Relaxed point defects in LuMg2 (P4/nmm)

Each is one defect in a periodic cell, named by the atoms that it adds and removes. Nearby atoms may have rearranged, and its site needn't be the most stable one. Unless it was free, the lattice is the bulk crystal's, which may come from another functional.

One interstitial H atom (HLu4Mg8, net moment 0.6 μB), relaxed in r2SCAN with the lattice free:
13
Lattice="-3.5575 -3.5575 0 -3.5575 0 11.7834 0 0 -23.5668" pbc="T T T"
Lu -2.723 -2.646 -22.476
Mg -0.955 -0.833 -20.352
Mg -2.7 -2.646 -18.618
Mg -0.955 -0.834 -16.807
Mg -2.699 -2.646 -15.072
Lu -0.955 -0.856 -12.948
Lu -2.745 -2.646 -10.693
Mg -0.955 -0.903 -8.569
Mg -2.768 -2.646 -6.834
Mg -0.955 -0.901 -5.023
Mg -2.769 -2.646 -3.289
Lu -0.955 -0.879 -1.165
H -4.513 -2.646 -0.037
